AuBiSbF12 (P1)

This crystal was built from AuSb2F12 (P-1; itself a constructed crystal) by replacing 50% of the Sb by Bi in an ordered pattern.

The geometry is from r2SCAN+D3(BJ) (VASP, 520 eV cutoff). Values from rev-vdW-DF2 (VASP) follow a separate relaxation.

Computing times, on virtual CPUs of a shared Intel Xeon server
Method | k-points | One run
r2SCAN+D3(BJ) (VASP) | 7×6×4 | not given
r2SCAN+D3(BJ) (GPAW) | 7×6×4 | 10 min on 8 CPUs
rev-vdW-DF2 (VASP) | 7×6×4 | not given
SCAN+rVV10 (VASP) | 7×6×4 | not given
One run is the wall time to compute the 15-atom cell from scratch, at fixed geometry with those k-points, plus any analysis of its bands, orbitals and charges, which differs between methods.

The density of states is a broadened average over interpolated bands, and can be 20% or more from the value at the Fermi level itself.

The crystal is triclinic (P1). Its primitive cell in POSCAR format:
AuBiSbF12
1.0
5.0306 -0.0205 -0.0629
1.8882 5.0869 -0.0544
0.1855 1.9854 8.4549
F Bi Sb Au
12 1 1 1
Direct
0.1467 0.2519 0.273
0.8289 0.7653 0.7193
0.1629 0.2633 0.6157
0.8477 0.709 0.3771
0.1785 0.2888 0.9335
0.814 0.699 0.0748
0.2895 0.7538 0.8837
0.6938 0.2568 0.1319
0.3275 0.769 0.5301
0.6882 0.247 0.4518
0.3801 0.6803 0.2303
0.6444 0.3112 0.7808
0.2341 0.536 0.714
0.7668 0.468 0.2766
0.9968 0.0005 0.0074

Property | r2SCAN+D3(BJ) | rev-vdW-DF2
Formation energy (eV/atom) | −1.947 | −1.822
Volume per atom (Å³) | 14.47 | 15.12
Density of states within 0.4 eV of E_F (states/eV per atom) | 0.17 | 0.18

It has no band gap in r2SCAN+D3(BJ), and the states at the Fermi level are mainly Au d and F p. The hybrid HSE06+D3(BJ) in the program VASP has no result, as it failed a test of convergence.